Relaxed structures from a DFT study of the reaction Bi (second layer) + Si (top layer) → Bi (top layer) + Si (second layer) (direct exchange between the top two layers; the two bonded atoms swap places directly, with no adatom or vacancy to help) on clean Si(001)-2×1, strained by −3.0% in its plane

They can include metastable forms and reference structures, such as a clean host or a free molecule. Learned potentials proposed many of the starting structures, and made any amorphous part.

A slab (BiH32Si111, net moment 1 μB), relaxed in r2SCAN+rVV10 with the first 64 atoms held:
144
Lattice="14.9135 0 0 0 14.9135 0 0 0 22.5" pbc="T T F"
H 1.864 0.753 6
H 5.593 0.753 6
H 9.321 0.753 6
H 13.049 0.753 6
H 1.864 2.975 6
H 5.593 2.975 6
H 9.321 2.975 6
H 13.049 2.975 6
H 1.864 4.482 6
H 5.593 4.482 6
H 9.321 4.482 6
H 13.049 4.482 6
H 1.864 6.704 6
H 5.593 6.704 6
H 9.321 6.704 6
H 13.049 6.704 6
H 1.864 8.21 6
H 5.593 8.21 6
H 9.321 8.21 6
H 13.049 8.21 6
H 1.864 10.432 6
H 5.593 10.432 6
H 9.321 10.432 6
H 13.049 10.432 6
H 1.864 11.938 6
H 5.593 11.938 6
H 9.321 11.938 6
H 13.049 11.938 6
H 1.864 14.16 6
H 5.593 14.16 6
H 9.321 14.16 6
H 13.049 14.16 6
Si 1.864 1.864 6.993
Si 5.593 1.864 6.993
Si 9.321 1.864 6.993
Si 13.049 1.864 6.993
Si 1.864 5.593 6.993
Si 5.593 5.593 6.993
Si 9.321 5.593 6.993
Si 13.049 5.593 6.993
Si 1.864 9.321 6.993
Si 5.593 9.321 6.993
Si 9.321 9.321 6.993
Si 13.049 9.321 6.993
Si 1.864 13.049 6.993
Si 5.593 13.049 6.993
Si 9.321 13.049 6.993
Si 13.049 13.049 6.993
Si 0 1.864 8.38
Si 3.728 1.864 8.38
Si 7.457 1.864 8.38
Si 11.185 1.864 8.38
Si 0 5.593 8.38
Si 3.728 5.593 8.38
Si 7.457 5.593 8.38
Si 11.185 5.593 8.38
Si 0 9.321 8.38
Si 3.728 9.321 8.38
Si 7.457 9.321 8.38
Si 11.185 9.321 8.38
Si 0 13.049 8.38
Si 3.728 13.049 8.38
Si 7.457 13.049 8.38
Si 11.185 13.049 8.38
Si 3.759 0.001 9.771
Si 7.401 0.001 9.771
Si 14.865 -0.001 9.765
Si 3.763 3.722 9.758
Si 7.434 3.728 9.76
Si 11.224 3.731 9.78
Si 14.87 3.728 9.761
Si 3.74 7.463 9.761
Si 7.409 7.454 9.777
Si 11.205 7.455 9.767
Si 14.845 7.458 9.768
Si 3.806 11.184 9.775
Si 7.449 11.186 9.77
Si 11.246 11.185 9.774
Si 14.906 11.186 9.765
Si 11.214 14.912 9.759
Si 1.851 -0.001 11.065
Si 1.86 3.725 11.054
Si 9.316 3.733 11.091
Si 1.834 7.468 11.06
Si 9.31 7.45 11.084
Si 1.901 11.185 11.065
Si 9.347 11.165 11.081
Si 9.312 14.899 11.054
Si 5.604 3.686 11.212
Si 5.561 7.499 11.233
Si 13.09 11.186 11.238
Si 13.033 14.908 11.232
Si 5.576 0 11.259
Si 13.06 3.741 11.253
Si 13.02 7.458 11.252
Si 5.641 11.176 11.26
Si 9.339 1.846 12.416
Si 1.869 1.867 12.424
Si 1.793 5.593 12.402
Si 1.89 9.324 12.437
Si 9.377 9.306 12.446
Si 1.881 13.05 12.429
Si 9.335 13.044 12.43
Si 5.39 5.577 12.545
Si 9.374 5.594 12.454
Si 5.603 1.867 12.701
Si 13.066 1.856 12.653
Si 13.012 5.599 12.696
Si 5.645 9.326 12.724
Si 13.067 9.33 12.669
Si 5.614 13.046 12.687
Si 13.065 13.051 12.666
Si 0.091 1.745 13.974
Si 7.581 1.701 13.975
Si 3.638 1.996 13.982
Si 11.126 1.956 13.961
Si 3.546 5.47 13.951
Si 11.076 5.543 14.028
Si 0.051 5.717 13.981
Si 0.1 9.205 13.973
Si 7.63 9.241 14.01
Si 3.67 9.448 13.994
Si 11.132 9.402 13.97
Si 3.657 12.938 13.983
Si 11.122 12.934 13.975
Si 0.1 13.165 13.973
Si 7.565 13.183 13.991
Bi 7.393 5.771 14.282
Si 2.743 0.005 14.719
Si 0.975 3.736 14.715
Si 2.72 7.48 14.715
Si 1.002 11.184 14.722
Si 8.534 11.233 14.693
Si 10.201 14.9 14.72
Si 8.651 3.548 14.822
Si 10.509 7.509 15.14
Si 0.541 -0.001 15.51
Si 3.178 3.74 15.521
Si 10.84 3.704 15.529
Si 0.523 7.461 15.515
Si 3.204 11.195 15.521
Si 10.72 11.178 15.49
Si 8.004 14.901 15.546
Si 8.217 7.805 15.848

A slab (BiH32Si111, net moment 1 μB), relaxed in r2SCAN+rVV10 with the first 64 atoms held:
144
Lattice="14.9135 0 0 0 14.9135 0 0 0 22.5" pbc="T T F"
H 1.864 0.753 6
H 5.593 0.753 6
H 9.321 0.753 6
H 13.049 0.753 6
H 1.864 2.975 6
H 5.593 2.975 6
H 9.321 2.975 6
H 13.049 2.975 6
H 1.864 4.482 6
H 5.593 4.482 6
H 9.321 4.482 6
H 13.049 4.482 6
H 1.864 6.704 6
H 5.593 6.704 6
H 9.321 6.704 6
H 13.049 6.704 6
H 1.864 8.21 6
H 5.593 8.21 6
H 9.321 8.21 6
H 13.049 8.21 6
H 1.864 10.432 6
H 5.593 10.432 6
H 9.321 10.432 6
H 13.049 10.432 6
H 1.864 11.938 6
H 5.593 11.938 6
H 9.321 11.938 6
H 13.049 11.938 6
H 1.864 14.16 6
H 5.593 14.16 6
H 9.321 14.16 6
H 13.049 14.16 6
Si 1.864 1.864 6.993
Si 5.593 1.864 6.993
Si 9.321 1.864 6.993
Si 13.049 1.864 6.993
Si 1.864 5.593 6.993
Si 5.593 5.593 6.993
Si 9.321 5.593 6.993
Si 13.049 5.593 6.993
Si 1.864 9.321 6.993
Si 5.593 9.321 6.993
Si 9.321 9.321 6.993
Si 13.049 9.321 6.993
Si 1.864 13.049 6.993
Si 5.593 13.049 6.993
Si 9.321 13.049 6.993
Si 13.049 13.049 6.993
Si 0 1.864 8.38
Si 3.728 1.864 8.38
Si 7.457 1.864 8.38
Si 11.185 1.864 8.38
Si 0 5.593 8.38
Si 3.728 5.593 8.38
Si 7.457 5.593 8.38
Si 11.185 5.593 8.38
Si 0 9.321 8.38
Si 3.728 9.321 8.38
Si 7.457 9.321 8.38
Si 11.185 9.321 8.38
Si 0 13.049 8.38
Si 3.728 13.049 8.38
Si 7.457 13.049 8.38
Si 11.185 13.049 8.38
Si 3.787 0 9.766
Si 7.439 0 9.765
Si 11.249 0 9.767
Si 14.893 0 9.768
Si 3.749 3.727 9.763
Si 7.403 3.73 9.775
Si 11.198 3.729 9.768
Si 14.856 3.727 9.766
Si 3.794 7.457 9.771
Si 7.431 7.457 9.767
Si 11.242 7.457 9.767
Si 14.895 7.457 9.766
Si 3.749 11.186 9.763
Si 7.403 11.184 9.775
Si 11.199 11.184 9.768
Si 14.856 11.187 9.766
Si 1.886 0 11.064
Si 9.348 -0.001 11.06
Si 1.844 3.728 11.062
Si 9.302 3.743 11.086
Si 1.888 7.457 11.063
Si 9.34 7.456 11.06
Si 1.844 11.187 11.061
Si 9.303 11.167 11.085
Si 5.618 0.001 11.238
Si 5.563 3.729 11.242
Si 13.022 3.719 11.235
Si 13.073 7.457 11.241
Si 5.563 11.186 11.242
Si 13.022 11.195 11.235
Si 13.077 0 11.25
Si 5.619 7.457 11.256
Si 1.862 1.865 12.426
Si 9.322 1.861 12.428
Si 1.864 5.592 12.426
Si 9.286 5.617 12.443
Si 1.864 9.323 12.424
Si 9.285 9.294 12.444
Si 1.863 13.049 12.427
Si 9.324 13.049 12.425
Si 5.587 1.861 12.667
Si 13.043 1.865 12.68
Si 5.596 5.583 12.681
Si 13.067 5.584 12.657
Si 5.596 9.332 12.68
Si 13.066 9.33 12.656
Si 13.044 13.048 12.682
Si 5.586 13.054 12.668
Si 11.107 5.625 13.939
Si 11.107 9.291 13.94
Si 3.639 1.749 13.975
Si 11.094 1.736 13.989
Si 0.086 1.98 13.976
Si 7.537 1.958 13.967
Si 0.09 5.466 13.979
Si 7.547 5.487 13.971
Si 3.642 5.711 13.974
Si 3.641 9.21 13.97
Si 0.091 9.441 13.975
Si 7.547 9.429 13.972
Si 0.086 12.927 13.978
Si 7.54 12.956 13.962
Si 3.64 13.171 13.978
Si 11.093 13.178 13.988
Si 8.458 0.001 14.714
Si 2.736 3.731 14.721
Si 10.134 3.688 14.729
Si 0.986 7.454 14.719
Si 2.736 11.189 14.72
Si 10.134 11.228 14.731
Si 0.99 14.911 14.718
Si 10.508 7.458 15.223
Si 3.192 0.004 15.513
Si 10.656 0 15.532
Si 0.533 3.722 15.517
Si 7.932 3.713 15.481
Si 3.192 7.461 15.504
Si 0.533 11.184 15.517
Si 7.932 11.204 15.481
Bi 7.831 7.458 15.754

A slab (BiH32Si111, net moment 1 μB), relaxed in r2SCAN+rVV10 with the first 64 atoms held:
144
Lattice="14.9135 0 0 0 14.9135 0 0 0 22.5" pbc="T T F"
H 1.864 0.753 6
H 5.593 0.753 6
H 9.321 0.753 6
H 13.049 0.753 6
H 1.864 2.975 6
H 5.593 2.975 6
H 9.321 2.975 6
H 13.049 2.975 6
H 1.864 4.482 6
H 5.593 4.482 6
H 9.321 4.482 6
H 13.049 4.482 6
H 1.864 6.704 6
H 5.593 6.704 6
H 9.321 6.704 6
H 13.049 6.704 6
H 1.864 8.21 6
H 5.593 8.21 6
H 9.321 8.21 6
H 13.049 8.21 6
H 1.864 10.432 6
H 5.593 10.432 6
H 9.321 10.432 6
H 13.049 10.432 6
H 1.864 11.938 6
H 5.593 11.938 6
H 9.321 11.938 6
H 13.049 11.938 6
H 1.864 14.16 6
H 5.593 14.16 6
H 9.321 14.16 6
H 13.049 14.16 6
Si 1.864 1.864 6.993
Si 5.593 1.864 6.993
Si 9.321 1.864 6.993
Si 13.049 1.864 6.993
Si 1.864 5.593 6.993
Si 5.593 5.593 6.993
Si 9.321 5.593 6.993
Si 13.049 5.593 6.993
Si 1.864 9.321 6.993
Si 5.593 9.321 6.993
Si 9.321 9.321 6.993
Si 13.049 9.321 6.993
Si 1.864 13.049 6.993
Si 5.593 13.049 6.993
Si 9.321 13.049 6.993
Si 13.049 13.049 6.993
Si 0 1.864 8.38
Si 3.728 1.864 8.38
Si 7.457 1.864 8.38
Si 11.185 1.864 8.38
Si 0 5.593 8.38
Si 3.728 5.593 8.38
Si 7.457 5.593 8.38
Si 11.185 5.593 8.38
Si 0 9.321 8.38
Si 3.728 9.321 8.38
Si 7.457 9.321 8.38
Si 11.185 9.321 8.38
Si 0 13.049 8.38
Si 3.728 13.049 8.38
Si 7.457 13.049 8.38
Si 11.185 13.049 8.38
Si 7.443 0 9.768
Si 11.236 0 9.776
Si 14.892 -0.001 9.764
Si 3.752 3.728 9.765
Si 7.405 3.728 9.768
Si 11.226 3.729 9.757
Si 14.856 3.729 9.77
Si 3.785 7.459 9.765
Si 7.442 7.457 9.768
Si 11.236 7.456 9.776
Si 14.892 7.458 9.764
Si 3.744 11.185 9.767
Si 7.389 11.185 9.769
Si 11.196 11.185 9.768
Si 14.847 11.185 9.769
Si 3.786 14.91 9.765
Si 9.322 3.73 11.042
Si 1.885 0.002 11.061
Si 9.337 0.015 11.089
Si 1.847 3.729 11.064
Si 9.336 7.443 11.088
Si 1.884 7.46 11.061
Si 1.837 11.186 11.064
Si 9.288 11.188 11.067
Si 5.571 3.727 11.242
Si 5.619 7.465 11.234
Si 13.077 7.46 11.242
Si 5.559 11.184 11.248
Si 13.015 11.185 11.246
Si 5.619 14.902 11.234
Si 13.077 14.911 11.242
Si 13.03 3.728 11.252
Si 1.869 1.864 12.428
Si 9.368 1.902 12.429
Si 1.868 5.595 12.423
Si 9.367 5.559 12.432
Si 1.861 9.321 12.428
Si 9.314 9.323 12.435
Si 1.861 13.052 12.424
Si 9.312 13.051 12.441
Si 5.579 1.851 12.657
Si 13.053 1.855 12.673
Si 5.579 5.601 12.658
Si 13.053 5.602 12.674
Si 5.592 9.32 12.679
Si 13.047 9.322 12.675
Si 5.593 13.047 12.681
Si 13.047 13.049 12.676
Si 7.557 1.877 13.903
Si 7.554 5.566 13.91
Si 3.645 1.737 13.98
Si 11.104 1.782 13.975
Si 0.09 1.981 13.973
Si 0.091 5.475 13.971
Si 3.642 5.714 13.975
Si 11.104 5.679 13.976
Si 3.639 9.2 13.979
Si 11.096 9.217 13.98
Si 0.084 9.438 13.98
Si 7.536 9.46 13.994
Si 0.086 12.932 13.978
Si 7.533 12.899 14.002
Si 3.637 13.165 13.975
Si 11.097 13.161 13.984
Si 0.992 0 14.722
Si 2.745 3.725 14.715
Si 0.993 7.456 14.72
Si 8.496 7.508 14.7
Si 2.734 11.182 14.719
Si 10.182 11.189 14.731
Si 8.495 14.85 14.706
Si 10.695 3.73 15.158
Si 10.684 0.011 15.494
Si 0.542 3.729 15.506
Si 3.196 7.456 15.517
Si 10.683 7.453 15.491
Si 0.532 11.186 15.513
Si 7.981 11.178 15.546
Si 3.196 14.907 15.518
Bi 8.027 3.719 15.793

A slab (BiH32Si111, net moment 1 μB), relaxed in r2SCAN+rVV10 with the first 64 atoms held:
144
Lattice="14.9135 0 0 0 14.9135 0 0 0 22.5" pbc="T T F"
H 1.864 0.753 6
H 5.593 0.753 6
H 9.321 0.753 6
H 13.049 0.753 6
H 1.864 2.975 6
H 5.593 2.975 6
H 9.321 2.975 6
H 13.049 2.975 6
H 1.864 4.482 6
H 5.593 4.482 6
H 9.321 4.482 6
H 13.049 4.482 6
H 1.864 6.704 6
H 5.593 6.704 6
H 9.321 6.704 6
H 13.049 6.704 6
H 1.864 8.21 6
H 5.593 8.21 6
H 9.321 8.21 6
H 13.049 8.21 6
H 1.864 10.432 6
H 5.593 10.432 6
H 9.321 10.432 6
H 13.049 10.432 6
H 1.864 11.938 6
H 5.593 11.938 6
H 9.321 11.938 6
H 13.049 11.938 6
H 1.864 14.16 6
H 5.593 14.16 6
H 9.321 14.16 6
H 13.049 14.16 6
Si 1.864 1.864 6.993
Si 5.593 1.864 6.993
Si 9.321 1.864 6.993
Si 13.049 1.864 6.993
Si 1.864 5.593 6.993
Si 5.593 5.593 6.993
Si 9.321 5.593 6.993
Si 13.049 5.593 6.993
Si 1.864 9.321 6.993
Si 5.593 9.321 6.993
Si 9.321 9.321 6.993
Si 13.049 9.321 6.993
Si 1.864 13.049 6.993
Si 5.593 13.049 6.993
Si 9.321 13.049 6.993
Si 13.049 13.049 6.993
Si 0 1.864 8.38
Si 3.728 1.864 8.38
Si 7.457 1.864 8.38
Si 11.185 1.864 8.38
Si 0 5.593 8.38
Si 3.728 5.593 8.38
Si 7.457 5.593 8.38
Si 11.185 5.593 8.38
Si 0 9.321 8.38
Si 3.728 9.321 8.38
Si 7.457 9.321 8.38
Si 11.185 9.321 8.38
Si 0 13.049 8.38
Si 3.728 13.049 8.38
Si 7.457 13.049 8.38
Si 11.185 13.049 8.38
Si 3.806 0.001 9.775
Si 7.449 -0.001 9.77
Si 11.247 0 9.773
Si 14.906 -0.001 9.765
Si 3.739 3.722 9.761
Si 7.409 3.731 9.776
Si 11.205 3.73 9.767
Si 14.845 3.727 9.768
Si 3.763 7.462 9.759
Si 7.434 7.456 9.761
Si 11.224 7.453 9.78
Si 14.87 7.458 9.761
Si 3.759 11.184 9.771
Si 7.401 11.185 9.771
Si 11.215 11.187 9.759
Si 14.865 11.186 9.765
Si 1.901 0.001 11.064
Si 9.347 0.019 11.08
Si 1.834 3.717 11.061
Si 9.31 3.734 11.083
Si 1.86 7.462 11.055
Si 9.317 7.455 11.091
Si 1.851 11.185 11.066
Si 9.312 11.2 11.054
Si 5.56 3.685 11.233
Si 5.604 7.499 11.213
Si 13.034 11.191 11.232
Si 13.09 14.912 11.238
Si 5.641 0.009 11.26
Si 13.02 3.727 11.251
Si 13.06 7.444 11.253
Si 5.576 11.185 11.259
Si 1.889 1.861 12.438
Si 9.377 1.879 12.446
Si 1.793 5.592 12.402
Si 1.87 9.318 12.426
Si 9.34 9.341 12.417
Si 1.881 13.05 12.429
Si 9.336 13.054 12.429
Si 5.388 5.608 12.546
Si 9.376 5.591 12.451
Si 5.644 1.859 12.723
Si 13.066 1.855 12.668
Si 13.012 5.585 12.697
Si 5.604 9.318 12.7
Si 13.067 9.329 12.653
Si 13.066 13.047 12.666
Si 5.614 13.052 12.688
Si 3.67 1.739 13.994
Si 11.132 1.784 13.971
Si 7.629 1.941 14.01
Si 0.099 1.977 13.973
Si 0.051 5.465 13.982
Si 11.076 5.642 14.028
Si 3.544 5.717 13.952
Si 3.64 9.193 13.983
Si 11.127 9.233 13.96
Si 0.091 9.438 13.975
Si 7.582 9.483 13.976
Si 0.101 12.929 13.973
Si 7.567 12.912 13.992
Si 3.657 13.163 13.983
Si 11.123 13.166 13.975
Bi 7.395 5.408 14.277
Si 2.718 3.707 14.713
Si 0.976 7.446 14.715
Si 2.746 11.183 14.723
Si 10.205 11.201 14.726
Si 1.002 14.911 14.721
Si 8.537 14.863 14.692
Si 8.651 7.632 14.816
Si 10.51 3.678 15.143
Si 10.723 0.008 15.491
Si 0.522 3.721 15.516
Si 3.178 7.448 15.522
Si 10.839 7.482 15.526
Si 0.543 11.184 15.51
Si 8.006 11.196 15.548
Si 3.203 14.906 15.522
Si 8.216 3.376 15.847
